Relaxed surfaces of MgZn2Ba3O6 (P3112)

Miller indices refer to the conventional cell with roughly a = 10.2 Å, c = 6.7 Å. A slab's termination, or an adsorbate's site, needn't be the most stable one. Unless it was free, the lattice is the bulk crystal's, which may come from another functional.

A (30-31) slab (36 Ba, 12 Mg, 72 O and 24 Zn atoms), relaxed in r2SCAN with the first 54 atoms held:
144
Lattice="10.1926 0 0 5.0963 22.0589 0 0 0 26.5851" pbc="T T F"
O 8.671 1.328 11.613
O 2.944 5.67 11.565
O 8.022 13.024 11.554
O 8.674 16.055 11.645
O 13.099 20.403 11.574
O 3.596 8.694 11.653
O 7.249 6.184 11.789
O 12.363 13.544 11.781
O 7.287 20.865 11.776
O 5.748 0.513 12.149
Ba 11.934 10.623 12.149
Ba 6.863 3.264 12.162
O 10.844 7.855 12.167
O 5.765 15.231 12.191
Ba 6.877 17.967 12.169
O 1.522 2.925 12.31
O 6.597 10.239 12.328
O 11.712 17.593 12.317
Mg 2.946 4.205 12.814
Zn 8.039 11.557 12.816
Zn 13.179 18.92 12.793
Ba 10.193 5.376 12.939
Ba 5.096 12.723 12.953
Ba 10.193 20.064 12.98
O 4.444 3.085 13.272
O 9.541 10.433 13.293
O 4.428 17.752 13.292
Mg 7.247 6.264 13.713
Zn 12.346 13.616 13.715
Zn 7.206 20.979 13.692
Zn 5.096 1.284 13.892
Zn 10.193 8.616 13.938
Ba 8.451 14.74 13.946
Mg 5.096 15.988 13.895
Ba 8.412 0.025 13.967
Ba 3.33 7.381 13.96
O 3.577 0.171 14.342
O 8.002 4.52 14.271
O 8.671 7.504 14.31
O 2.944 11.846 14.261
O 3.596 14.87 14.349
O 8.022 19.2 14.25
O 2.19 4.982 14.472
O 7.249 12.359 14.486
O 12.363 19.72 14.477
O 5.748 6.689 14.846
Ba 11.934 16.799 14.845
Ba 1.78 2.084 14.866
Ba 6.863 9.44 14.858
O 10.844 14.03 14.864
O 5.765 21.407 14.888
O 6.615 1.71 15.013
O 11.714 9.1 15.007
O 6.597 16.415 15.024
Mg 12.421 15.89 8.526
O 14.13 20.112 8.534
Ba 8.505 2.585 8.569
Zn 7.276 8.611 8.64
Ba 3.195 9.448 8.611
O 8.262 10.296 8.57
Zn 2.315 1.383 8.661
Ba 8.266 16.898 8.675
Zn 9.939 10.615 8.942
O 12.605 14.082 8.9
Zn 4.861 18.513 8.852
O 3.527 2.814 9.017
O 13.736 17.149 9.018
Mg 5.408 2.639 9.097
O 8.195 7.088 9.06
O 2.551 7.205 9.134
O 7.803 21.71 9.087
O 7.573 14.572 9.152
O 6.65 1.19 9.324
O 0.593 1.948 9.317
O 10.755 16.467 9.298
O 5.596 9.017 9.369
Ba 6.687 12.204 9.412
Ba 12.015 19.211 9.434
O 6.503 4.186 9.513
Ba 1.723 4.659 9.459
O 11.51 11.083 9.53
O 6.606 18.638 9.572
Zn 2.976 12.772 10.047
Mg 7.967 20.07 10.033
Zn 7.999 5.47 10.06
Ba 5.053 6.421 10.2
Ba 5.154 21.401 10.201
Ba 10.203 13.998 10.301
O 9.479 4.279 10.517
O 4.318 11.535 10.484
O 9.457 18.939 10.512
Mg 7.19 0.212 10.956
Zn 2.165 7.452 11.024
Zn 7.221 14.823 11.031
Zn 10.185 2.482 11.233
Mg 5.101 9.813 11.159
Zn 10.188 17.229 11.169
Ba 3.351 1.087 11.431
Ba 8.458 8.501 11.444
Ba 13.552 15.924 11.38
Zn 8.104 3.03 15.48
Mg 2.956 10.393 15.488
Zn 7.988 17.707 15.477
O 9.646 1.928 15.831
Ba 5.192 4.221 15.834
O 4.492 9.291 15.792
Ba 10.167 11.624 15.803
O 9.603 16.69 15.834
Ba 4.878 18.573 16.026
Zn 1.998 5.383 16.345
Mg 7.206 12.541 16.435
Zn 12.141 20.023 16.438
Mg 10.051 0.141 16.544
Zn 5.066 7.519 16.561
Ba 8.084 20.756 16.584
Ba 3.28 13.667 16.718
O 8.595 13.836 16.723
Zn 10.144 14.889 16.66
Ba 8.433 6.221 16.79
O 3.431 6.508 16.825
O 13.489 21.365 16.848
O 7.78 10.769 16.977
O 12.497 18.25 17.14
O 10.424 20.52 17.247
O 4.102 2.368 17.32
O 7.484 3.639 17.263
O 10.69 4.888 17.256
O 12.717 11.011 17.282
O 4.458 16.192 17.34
O 7.464 18.385 17.268
Ba 6.384 0.892 17.393
O 5.571 12.922 17.36
O 6.545 8.117 17.616
Ba 6.754 15.569 17.556
Ba 11.973 8.472 17.659
Zn 8.176 9.17 17.824
O 11.528 15.474 17.814
O 1.171 0.723 17.918
Zn 2.663 1.642 17.924
O 9.65 8.136 18.026
Ba 5.096 10.578 18.031
Mg 12.985 16.646 17.959
Ba 10.024 18.022 17.987
Ba 9.679 3.007 18.238

A (11-22) slab (36 Ba, 12 Mg, 72 O and 24 Zn atoms), relaxed in r2SCAN:
144
Lattice="12.2188 0 0 0 17.6542 0 0 0 26.821" pbc="T T F"
O 9.114 12.214 8.248
O 9.126 0.352 8.263
O 9.142 6.128 8.275
O 0.934 3.634 8.506
O 0.853 15.418 8.454
O 0.898 9.66 8.601
Ba 7.219 4.804 8.863
Ba 7.12 16.692 8.889
Ba 10.998 4.808 9.149
Mg 1.267 7.936 9.136
Ba 10.975 10.831 9.09
Ba 7.178 10.851 9.084
Ba 10.971 16.656 9.096
Zn 1.191 2.033 9.292
Ba 2.804 4.951 9.348
O 6.576 7.379 9.331
Ba 2.855 10.905 9.292
O 6.514 13.344 9.334
Zn 1.107 13.851 9.281
Ba 2.766 16.722 9.289
O 6.543 1.515 9.367
O 3.143 7.619 9.389
Zn 8.575 13.537 9.393
Zn 8.582 1.629 9.505
Mg 8.55 7.469 9.484
Zn 4.915 8.089 9.487
Zn 4.857 14.077 9.543
O 3.118 1.676 9.577
Mg 4.879 2.286 9.586
O 3.088 13.546 9.552
O 8.957 3.387 10.226
O 9.015 9.243 10.162
O 0.441 0.683 10.339
O 0.508 6.626 10.294
O 8.887 15.191 10.256
O 0.484 12.514 10.386
O 5.083 15.774 10.51
O 5.089 3.941 10.554
O 5.11 9.754 10.58
O 8.693 0.535 11.337
O 8.687 6.413 11.254
O 8.59 12.224 11.298
Zn 9.215 10.476 11.743
Zn 9.182 4.657 11.79
Mg 9.192 16.404 11.781
O 2.429 4.602 11.873
Zn 0.669 5.417 11.917
O 2.42 10.491 11.857
Mg 0.659 11.274 11.919
O 2.442 16.387 11.875
Zn 0.646 17.07 11.943
Ba 10.783 7.771 12.047
Ba 6.818 7.975 12.044
Ba 6.818 13.874 12.036
Ba 10.796 1.881 12.056
Ba 6.855 2.106 12.055
O 11.194 4.526 12.077
Ba 2.746 7.87 12.114
O 11.183 10.404 12.06
Ba 10.707 13.604 12.075
O 11.146 16.261 12.051
Ba 2.677 1.985 12.237
Zn 4.422 4.723 12.196
Zn 4.391 10.581 12.201
Ba 2.706 13.743 12.178
Mg 4.389 16.489 12.177
O 4.813 0.519 13.034
O 4.805 12.295 13.027
O 4.783 6.399 13.104
O 8.563 9.536 13.334
O 8.593 3.701 13.374
O 0.856 6.71 13.442
O 0.782 12.528 13.447
O 8.519 15.537 13.379
O 0.812 0.709 13.487
O 4.592 15.227 13.717
O 4.571 3.468 13.794
O 4.562 9.346 13.787
Zn 4.985 1.754 14.62
Ba 6.669 4.916 14.643
Mg 4.987 7.662 14.644
Ba 6.699 10.812 14.584
Zn 4.953 13.55 14.625
Ba 10.887 4.777 14.746
O 10.4 13.354 14.744
Ba 6.629 16.697 14.707
O 10.411 1.577 14.761
Ba 2.558 5.047 14.785
O 10.448 7.434 14.77
Ba 10.798 10.708 14.765
Ba 2.52 10.933 14.766
Ba 10.811 16.598 14.774
Ba 2.557 16.803 14.777
Mg 8.716 2.447 14.902
O 6.934 7.559 14.946
Zn 8.729 8.243 14.879
O 6.946 13.43 14.948
Zn 8.706 14.244 14.904
O 6.956 1.664 14.964
Mg 0.183 7.577 15.04
Zn 0.193 13.484 15.031
Zn 0.16 1.648 15.078
O 0.785 3.397 15.523
O 0.683 9.362 15.484
O 0.688 15.24 15.567
O 4.265 0.927 16.241
O 4.292 6.947 16.311
O 4.286 12.768 16.267
O 8.891 3.686 16.435
O 8.935 9.51 16.482
O 8.867 15.453 16.528
O 0.488 6.364 16.565
O 0.418 12.214 16.595
O 0.36 0.416 16.659
O 6.257 10.503 17.244
Mg 4.496 11.113 17.235
O 6.287 4.719 17.269
Zn 4.518 5.25 17.278
Zn 0.793 10.456 17.316
Mg 0.825 16.296 17.337
Zn 4.46 16.916 17.334
Zn 0.8 4.71 17.428
O 6.232 16.446 17.432
Ba 6.52 2.078 17.529
O 2.862 4.517 17.487
Zn 8.268 5.024 17.54
Ba 6.609 7.895 17.532
O 2.832 10.342 17.454
Zn 8.184 10.86 17.529
Ba 6.571 13.778 17.473
O 2.799 16.206 17.49
Ba 2.197 2.024 17.737
Ba 10.619 2.004 17.731
Ba 10.623 7.829 17.725
Ba 10.596 13.635 17.672
Mg 8.108 16.763 17.685
Ba 2.255 7.865 17.932
Ba 2.156 13.631 17.958
O 8.477 0.833 18.22
O 8.441 12.461 18.315
O 8.522 6.591 18.367
O 0.233 14.955 18.546
O 0.261 3.386 18.573
O 0.25 9.179 18.558

A (11-20) slab (18 Ba, 6 Mg, 36 O and 12 Zn atoms), relaxed in r2SCAN with the first 33 atoms held:
72
Lattice="6.7386 0 0 0 17.6542 0 0 0 25.6628" pbc="T T F"
Zn 4.492 0.506 10.886
Ba 1.123 0.887 10.886
Mg 4.492 6.344 10.886
Ba 1.123 6.787 10.886
Zn 4.492 12.225 10.886
Ba 1.123 12.701 10.886
O 3.089 10.936 11.538
O 3.086 16.842 11.538
O 3.117 5.085 11.555
O 5.363 1.292 12.408
O 5.335 7.208 12.387
O 5.332 13.082 12.405
Ba 5.615 15.717 12.628
Ba 5.615 3.97 12.667
Ba 5.615 9.847 12.653
Zn 2.246 4.161 12.996
O 1.403 8.337 13.039
Mg 2.246 10.069 13.037
Zn 2.246 15.955 13.04
O 1.375 2.45 13.077
O 1.407 14.211 13.057
Mg 0 1.242 13.832
O 0.839 5.384 13.812
Zn 0 7.128 13.829
O 0.871 11.277 13.792
O 0.843 17.164 13.83
Zn 0 12.988 13.873
Ba 3.369 1.02 14.216
Ba 3.369 6.89 14.241
Ba 3.369 12.797 14.202
O 3.653 4.255 14.464
O 3.621 10.119 14.461
O 3.649 16.035 14.482
O 1.687 11.191 8.048
O 1.676 5.266 8.056
Mg 2.188 1.202 8.162
Zn 2.091 7.044 8.201
Zn 2.161 12.94 8.195
O 1.659 17.096 8.16
O 1.014 8.437 8.841
Mg 0.3 10.166 8.786
O 1.082 2.565 8.857
Zn 0.336 4.258 8.946
O 1.04 14.302 8.852
Zn 0.336 16.025 8.921
Ba 3.577 3.951 9.146
Ba 3.532 9.804 9.16
Ba 3.579 15.71 9.151
O 3.637 1.389 9.417
O 3.561 7.261 9.475
O 3.602 13.188 9.484
O 5.867 10.84 10.15
O 5.858 5.001 10.182
O 5.871 16.72 10.202
O 5.956 2.083 15.377
O 5.946 7.931 15.398
O 5.933 13.862 15.387
Zn 4.513 3.504 16.025
Ba 1.13 3.782 15.97
Zn 4.487 9.39 16.015
Ba 1.113 9.609 15.987
Mg 4.555 15.249 15.992
Ba 1.147 15.546 15.969
O 3.198 2.112 16.618
O 3.181 8 16.639
O 3.249 13.878 16.639
O 5.675 16.346 17.117
O 5.639 4.536 17.176
O 5.637 10.364 17.184
Ba 5.235 1.009 17.583
Ba 5.193 6.867 17.592
Ba 5.196 12.692 17.585

A (11-21) slab (27 Ba, 9 Mg, 54 O and 18 Zn atoms), relaxed in r2SCAN with the first 39 atoms held:
108
Lattice="12.2188 0 0 -0.5349 12.2071 0 0 0 29.3295" pbc="T T F"
Ba 10.575 3.885 12.634
Ba 6.356 7.923 12.634
Ba 2.093 12.003 12.634
O 10.493 1.248 13.3
O 6.229 5.333 13.298
O 1.944 9.385 13.304
Zn 5.49 11.753 13.64
Mg 1.774 3.649 13.672
Zn 9.741 7.721 13.675
Ba 0.908 6.69 13.924
Ba 8.887 10.76 13.935
O 7.344 1.061 13.961
Ba 5.192 2.623 13.955
O 3.09 5.096 13.978
O 11.059 9.212 13.978
O 2.561 1.967 14.182
O 10.545 6.038 14.194
O 6.279 10.103 14.229
Zn 9.06 1.614 14.667
Zn 4.773 5.718 14.667
Mg 0.555 9.755 14.667
O 0.457 4.021 15.104
O 4.171 12.144 15.139
O 8.423 8.092 15.151
Ba 12.134 1.387 15.398
O 9.537 3.353 15.372
Ba 7.883 5.435 15.378
O 5.32 7.426 15.355
Ba 3.632 9.536 15.409
O 1.022 11.492 15.355
Zn 2.99 0.666 15.659
Zn 10.994 4.737 15.693
Mg 6.709 8.805 15.661
O 9.489 0.199 16.033
O 5.221 4.28 16.035
O 0.985 8.384 16.03
Ba 6.858 0.002 16.699
Ba 2.639 4.04 16.699
Ba 10.595 8.12 16.699
O 0.603 0.123 8.345
O 8.678 4.199 8.258
Ba 6.465 3.538 8.526
Ba 10.077 11.578 8.535
O 9.922 9.152 9.312
O 6.133 1.141 9.361
Ba 0.782 2.31 9.643
Zn 9.701 3.404 9.595
Ba 9.044 6.515 9.555
Zn 1.246 11.684 9.669
Mg 5.595 7.563 9.809
Ba 4.713 10.897 9.777
O 6.269 5.814 9.983
O 6.658 9.105 10.009
O 11.028 4.91 10.095
O 10.481 1.739 10.157
O 2.899 1.089 10.261
O 2.283 10.206 10.304
Mg 4.708 1.568 10.643
Zn 8.478 9.529 10.562
Zn 0.3 5.646 10.826
O 4.19 7.8 11.075
Ba 11.628 9.312 11.217
Ba 7.848 1.188 11.295
O 8.416 3.761 11.262
O -0.136 11.868 11.284
O 5.186 3.287 11.376
Ba 3.581 5.3 11.393
O 1.152 7.173 11.388
O 8.966 11.261 11.357
Zn 6.715 4.573 11.55
Zn 2.526 8.693 11.493
Mg 10.908 0.437 11.593
O 1.071 4.173 11.937
O 5.246 0.124 12.003
O 8.877 8.044 11.99
O 6.271 9.616 17.411
O 2.407 1.342 17.5
O 10.492 5.394 17.554
Zn 1.783 7.916 17.714
Ba 9.296 2.776 17.844
Zn 6.027 3.892 17.828
Ba 0.918 10.995 17.889
Mg 9.692 11.936 17.86
O 11.533 1.221 18.048
O 7.445 5.264 18.036
Ba 5.147 6.84 18.002
O 3.017 9.47 18.067
O 2.494 6.233 18.224
O 10.571 10.249 18.245
O 6.733 2.133 18.368
Zn 0.803 2.128 18.57
Mg 9.02 6.074 18.612
Zn 4.754 9.987 18.752
O 4.538 4.204 19.047
O 8.22 12.113 19.125
Ba 4.11 1.773 19.387
O 1.584 3.554 19.383
O 0.547 8.371 19.398
Zn 7.11 0.609 19.524
O 9.54 7.65 19.529
Zn 10.98 8.884 19.504
O 4.988 11.807 19.477
Ba 7.622 9.557 19.629
Mg 2.947 4.971 19.757
Ba 0.118 5.792 19.791
O 5.267 8.546 19.992
Ba 2.868 8.328 20.811
O 2.192 6.09 21.111

A (10-11) slab (18 Ba, 6 Mg, 36 O and 12 Zn atoms), relaxed in r2SCAN with the first 28 atoms held:
72
Lattice="10.1926 0 0 5.0963 11.1052 0 0 0 26.5855" pbc="T T F"
O 8.692 8.954 11.512
O 5.748 7.97 11.554
Mg 10.193 10.152 11.658
O 2.906 4.033 11.773
O 4.428 0.881 11.987
Zn 2.986 2.145 12.119
Mg 12.343 5.828 12.133
O 7.287 4.339 12.174
Ba 10.193 3.054 12.837
Ba 8.426 6.686 12.891
O 11.693 9.977 12.852
Ba 6.838 10.399 12.882
O 10.845 5.65 13.329
O 3.575 6.623 13.256
O 8.022 1.682 13.528
Zn 5.096 7.776 13.472
O 4.445 9.677 13.79
Zn 7.206 3.508 13.904
Zn 13.135 10.891 13.919
O 2.171 2.026 13.979
Ba 5.096 0.738 14.605
O 6.618 7.68 14.641
Ba 3.316 4.341 14.681
Ba 11.959 8.049 14.676
O 8.674 4.286 15.08
O 5.765 3.301 15.157
Zn 10.193 5.477 15.226
O 8.04 10.442 15.323
O 12.567 8.539 8.053
O 3.457 2.496 8.306
Zn 4.889 3.636 8.404
O 4.002 5.405 8.623
Zn 13.318 6.981 8.58
O 7.786 8.971 8.698
Zn 12.422 10.244 8.741
Ba 9.982 7.831 9.036
Ba 3.235 0.164 9.212
Ba 12.005 3.992 9.301
O 6.449 3.691 9.409
O 8.635 0.096 9.778
O 10.843 10.415 9.798
Zn 9.974 1.321 10.136
Mg 8.06 4.447 10.233
O 9.549 3.176 10.301
O 8.239 6.337 10.295
Zn 7.257 8.102 10.266
O 12.307 6.747 10.438
Ba 6.75 1.677 10.913
Ba 5.175 5.466 10.962
O 1.432 1.202 11.098
Ba 13.564 8.955 11.156
O 9.622 7.363 15.621
Mg 8.069 8.517 15.645
Zn 2.137 1.123 15.654
O 12.521 10.723 15.931
Ba 5.135 9.538 16.284
Ba 8.478 2.07 16.406
Ba 6.818 5.596 16.505
O 11.566 5.329 16.69
O 3.707 1.876 16.955
O 0.812 1.064 17.064
Mg 5.229 3.128 17.093
O 13.169 8.113 17.208
O 4.157 4.813 17.317
Zn 3.072 6.29 17.292
O 7.555 8.322 17.541
Mg 12.068 9.684 17.454
O 6.987 3.402 17.815
Ba 1.919 3.231 17.989
Ba 9.789 7.191 18.111
Ba 8.345 10.657 18.145
O 10.473 9.479 18.392

A (10-12) slab (36 Ba, 12 Mg, 72 O and 24 Zn atoms), relaxed in r2SCAN with the first 69 atoms held:
144
Lattice="10.1926 0 0 0 18.8965 0 0 0 29.8709" pbc="T T F"
O 7.267 6.922 12.124
Mg 5.096 15.373 12.201
O 1.519 17.623 12.24
Ba 0 5.51 12.359
Ba 3.33 11.699 12.401
Ba 6.877 17.991 12.404
Mg 8.042 2.044 12.48
Zn 2.11 8.365 12.472
O 5.748 10.582 12.528
O 8.04 3.962 12.65
O 8.671 11.535 12.733
O 4.428 17.039 13.037
O 2.153 4.162 13.173
Zn 0 12.58 13.267
O 6.597 14.866 13.296
Ba 5.096 2.776 13.403
Ba 1.742 15.263 13.445
Zn 7.25 5.592 13.53
Ba 8.412 8.943 13.453
Zn 2.986 18.213 13.521
O 0.669 7.811 13.615
O 2.906 1.226 13.725
O 3.577 8.778 13.82
O 9.541 14.313 14.111
O 7.287 1.405 14.196
Zn 5.096 9.878 14.298
O 1.522 12.157 14.361
Ba 3.355 6.215 14.494
Ba 6.863 12.5 14.499
Ba 0 18.882 14.468
Mg 2.15 2.845 14.578
O 5.748 5.063 14.63
Zn 8.039 15.441 14.579
O 8.022 17.37 14.741
O 8.692 6.018 14.869
O 4.444 11.583 15.15
Mg 0 7.126 15.349
O 2.171 17.572 15.271
O 6.615 9.377 15.388
Ba 8.426 3.453 15.549
Ba 5.096 16.16 15.507
Zn 7.206 0.118 15.619
Ba 1.78 9.744 15.551
Mg 2.946 12.694 15.628
O 0.652 2.335 15.675
O 2.944 14.612 15.798
O 3.575 3.289 15.881
O 9.524 8.792 16.185
O 7.249 14.812 16.321
Zn 5.096 4.333 16.415
O 1.501 6.62 16.444
Ba 3.316 0.696 16.601
Ba 6.838 7.016 16.593
Ba 0 13.426 16.55
Zn 8.083 9.967 16.669
Zn 2.154 16.242 16.678
O 5.765 18.461 16.763
O 8.002 11.875 16.872
O 8.674 0.531 16.967
O 4.445 6.066 17.259
O 2.19 12.055 17.343
Zn 0 1.632 17.446
O 6.618 3.91 17.508
Ba 1.766 4.254 17.647
Ba 5.096 10.635 17.616
Ba 8.451 16.865 17.642
Zn 2.942 7.194 17.727
Mg 7.247 13.495 17.726
O 0.652 15.713 17.778
O 6.445 18.708 8.78
O 8.602 3.38 9.028
O 2.839 14.927 9.018
Ba 5.032 13.564 9.142
Ba 8.58 1 9.217
O 3.966 8.546 9.163
Mg 9.955 4.61 9.304
Ba 2.017 7.077 9.377
Zn 6.872 17.099 9.516
Mg 3.083 10.127 9.591
O 9.47 6.399 9.829
O 3.105 11.979 9.762
O 3.54 0.608 9.936
Zn 5.317 0.944 9.979
O 1.45 4.489 10.166
O 7.29 12.607 10.165
Ba 3.283 16.998 10.167
Ba 10.034 11.161 10.271
Zn 2.199 13.766 10.327
Ba 6.717 4.394 10.375
O 5.892 15.831 10.435
Zn 8.376 7.679 10.509
O 8.636 17.164 10.53
O 8.04 9.454 10.724
O 1.776 9.54 10.941
O 6.694 1.589 11.126
Ba 2.017 1.973 11.23
O 4.465 3.719 11.156
Ba 8.393 14.486 11.323
Zn 2.993 4.827 11.448
Ba 5.164 8.233 11.379
Mg 7.188 11.134 11.379
O 0.672 13.276 11.435
Zn 10.082 17.952 11.416
O 2.967 6.748 11.683
O 9.544 0.872 11.912
O 3.603 14.204 11.869
O 2.957 9.114 17.874
O 3.547 16.765 18.036
O 9.478 3.312 18.222
Ba 6.855 1.595 18.571
O 7.509 9.448 18.579
Mg 5.076 17.826 18.581
O 1.505 1.268 18.677
Ba 10.177 7.989 18.683
Ba 3.275 14.095 18.737
Zn 2.095 10.836 18.781
O 5.721 13.201 18.846
O 7.842 6.495 18.949
O 8.739 13.908 19.027
Mg 8.716 4.818 19.132
O 4.404 0.705 19.179
Zn 3.158 1.942 19.614
Ba 5.06 5.318 19.611
O 2.333 6.6 19.577
Zn 6.86 8.049 19.64
Zn 0.046 14.937 19.637
O 6.577 17.17 19.592
Ba 1.7 17.4 19.815
O 0.771 10.031 19.852
O 3.837 11.154 19.926
Ba 8.72 11.418 19.917
O 2.789 3.667 20.2
O 9.343 16.679 20.306
O 1.736 15.011 20.422
O 5.34 7.589 20.524
Zn 5.376 12.034 20.481
Zn 8.064 18.058 20.495
O 8.207 0.982 20.647
O 10.005 4.808 20.584
Mg 1.638 5.176 20.592
Ba 0.016 2.277 20.683
Ba 3.229 8.86 20.774
Ba 7.132 14.864 20.794
O 6.888 12.38 21.415

A (21-31) slab (36 Ba, 12 Mg, 72 O and 24 Zn atoms), relaxed in r2SCAN with the first 53 atoms held:
144
Lattice="12.2188 0 0 -3.1814 16.5953 0 0 0 27.6639" pbc="T T F"
O 7.721 9.854 11.718
O 9.254 3.882 11.807
O 9.291 0.704 11.914
O 6.106 4.567 11.857
Zn 1.751 6.309 11.904
Mg 3.567 1.202 12.168
Ba 6.644 1.973 12.233
O 8.25 6.77 12.287
Ba 5.62 7.462 12.346
O 4.582 10.251 12.319
Ba 4.455 12.924 12.329
Mg 9.037 8.526 12.37
O 3.467 5.946 12.723
O 1.853 0.636 12.837
O 1.775 16.536 12.803
Mg 9.721 2.367 12.9
O 1.874 13.319 12.914
Zn 8.32 13.846 13.133
O 3.997 2.812 13.239
O 0.318 6.289 13.318
Ba 0.237 9.009 13.318
Ba -0.788 14.6 13.268
Ba 1.389 3.521 13.363
Zn 4.786 4.556 13.406
O 11.436 2.01 13.7
O 9.776 12.582 13.784
O 9.824 9.363 13.915
O 6.637 13.296 13.88
Zn 2.322 15.048 13.888
Zn 4.105 9.908 14.164
Ba 7.179 10.67 14.24
O 8.332 2.343 14.312
Ba 8.183 5.044 14.32
O 8.768 15.474 14.268
Zn 0.535 0.638 14.36
Ba 6.187 16.173 14.37
O 4.005 14.614 14.708
O 5.538 8.642 14.797
O 2.389 9.328 14.847
O 5.575 5.464 14.904
Zn -1.966 11.069 14.894
Mg -0.149 5.962 15.158
Ba 2.928 6.733 15.223
Ba 3.921 1.088 15.319
O 4.534 11.53 15.277
Ba 1.903 12.222 15.336
O 0.866 15.011 15.309
Mg 5.321 13.286 15.36
O -0.25 10.706 15.713
O 1.24 4.701 15.793
O 10.355 5.396 15.827
O 1.339 1.484 15.904
Mg 6.005 7.127 15.89
O 1.524 16.491 8.034
Ba 2.534 1.141 8.127
O 2.12 3.656 8.35
Ba 1.34 6.498 8.316
O 3.791 6.308 8.447
O 0.564 9.343 8.407
Ba -0.002 11.762 8.424
Zn 11.641 0.13 8.613
O -0.908 4.93 8.659
Zn 9.673 5.514 8.666
O -2.238 15.695 8.799
Zn 4.932 7.474 8.944
Zn 5.636 1.129 8.998
O 9.767 12.351 9.05
O 6.741 16.161 9.022
Ba 7.38 13.588 9.215
O 8.109 5.991 9.28
Ba 8.32 8.628 9.325
O -0.319 1.865 9.408
Mg 0.511 3.615 9.35
Mg 4.051 12.965 9.359
Ba 9.423 2.412 9.458
O 2.306 12.346 9.705
O 7.279 1.242 9.817
O 5.832 8.703 9.8
O 5.529 11.858 9.804
Mg -1.93 14.103 9.839
Zn -0.204 8.947 10.087
Ba 3.789 4.22 10.204
O 4.139 1.589 10.32
Ba 2.787 9.795 10.273
O 4.387 14.59 10.275
Ba 1.768 15.245 10.343
Zn 5.289 16.267 10.372
O 1.269 7.756 10.747
O -0.279 13.687 10.728
O 10.323 8.504 10.849
O 1.099 4.641 10.942
Zn 6.022 10.393 10.945
Zn 7.794 5.191 11.202
O 0.339 10.648 11.205
O 8.842 14.13 11.281
Zn 1.081 12.417 11.411
Ba 11.898 0.193 11.538
Ba 10.947 5.863 11.495
Ba 9.974 11.436 11.492
Zn 7.88 2.063 16.176
O 0.355 7.551 16.21
Ba 8.654 13.637 16.213
Ba 11.012 2.865 16.28
O 8.788 11.021 16.291
O 7.753 6.622 16.517
Ba 9.871 8.241 16.478
Zn 1.079 9.306 16.455
O 9.409 0.815 16.765
O 6.166 14.179 16.843
Zn 1.903 3.284 16.949
O 8.369 3.587 17.339
Zn 0.266 14.719 17.264
O 6.429 1.45 17.394
Zn 9.049 5.404 17.43
O 4.724 7.152 17.359
Ba 4.532 9.908 17.43
Ba 3.408 15.293 17.395
O 3.71 2.964 17.482
Ba 5.85 4.64 17.673
O 1.588 13.383 17.759
O -1.491 14.084 17.797
Zn 6.604 15.817 17.833
O 1.769 10.363 17.875
O 0.604 16.491 18.011
Mg 4.687 1.505 18.153
Mg 8.299 10.581 18.236
Ba -0.832 11.452 18.168
Ba 1.244 0.592 18.348
O 0.453 3.152 18.266
Ba 0.273 5.729 18.332
Zn 6.186 7.558 18.593
O 6.83 9.334 18.58
Mg 2.451 11.969 18.629
O 10.194 6.203 18.738
O 9.887 9.528 18.709
O 8.299 15.646 18.783
O 4.259 11.999 18.979
O 8.417 12.389 19.044
Zn 9.254 14.042 19.03
Ba 8.511 1.707 19.135
O 5.14 15.878 19.188
O 6.873 6.125 19.54
Ba 6.052 13.381 19.601
Ba 8.801 7.68 20.087

A (10-11) slab (18 Ba, 6 Mg, 36 O and 12 Zn atoms), relaxed in r2SCAN with the first 28 atoms held:
72
Lattice="10.1926 0 0 5.0963 11.1052 0 0 0 26.554" pbc="T T F"
O 5.765 3.301 11.545
O 8.674 4.286 11.468
Zn 10.193 5.477 11.614
O 8.04 10.442 11.711
O 9.541 7.353 11.948
Zn 2.154 1.149 12.093
Mg 8.042 8.554 12.091
O 12.345 10.782 12.156
Ba 8.451 2.02 12.841
O 11.712 5.305 12.802
Ba 5.096 9.518 12.769
Ba 6.877 5.704 12.854
O 0.652 0.953 13.298
O 3.596 1.937 13.256
Mg 5.096 3.135 13.402
O 13.099 8.122 13.517
O 4.428 4.97 13.731
Zn 2.986 6.234 13.863
O 7.287 8.428 13.918
Mg 12.343 9.917 13.877
O 6.597 2.96 14.596
Ba 1.742 3.383 14.626
Ba 10.193 7.143 14.581
Ba 8.426 10.775 14.635
O 13.767 10.712 15
O 10.845 9.739 15.073
Zn 10.193 0.759 15.216
O 8.022 5.771 15.272
O 2.447 3.893 8.152
Mg 10.007 10.165 8.214
O 8.593 8.936 8.353
O 4.034 0.743 8.472
Zn 3.178 2.302 8.454
Mg 12.421 5.681 8.613
O 7.772 4.282 8.655
Ba 9.989 3.155 9.094
Ba 8.348 6.596 9.211
O 11.544 10.094 9.327
Ba 6.911 10.435 9.303
O 10.856 5.754 9.709
O 3.546 6.553 9.681
Zn 4.885 7.73 10.121
O 8.211 1.664 10.248
Zn 7.176 3.433 10.194
Zn 13.156 10.882 10.151
O 4.454 9.607 10.272
O 2.098 2.031 10.392
Ba 5.194 0.757 10.92
Ba 11.851 8.139 10.9
Ba 3.296 4.262 11.058
O 6.527 7.671 11.084
O 9.613 2.673 15.59
Zn 8.03 3.818 15.603
Zn 7.184 7.575 15.591
O 12.537 6.094 15.887
Ba 5.116 4.877 16.294
Ba 13.558 8.495 16.432
Ba 6.719 0.931 16.468
O 1.302 0.682 16.754
O 8.81 8.294 16.874
O 5.933 7.54 17.044
O 3.026 3.466 17.081
Zn 10.331 9.512 17.052
O 4.14 0.167 17.252
Mg 2.949 1.608 17.271
Zn 12.011 5.006 17.321
O 7.491 3.651 17.534
O 12.035 9.83 17.797
Ba 8.4 5.981 18.029
Ba 7.103 9.646 17.991
Ba 9.709 2.503 18.063
O 10.524 4.766 18.357
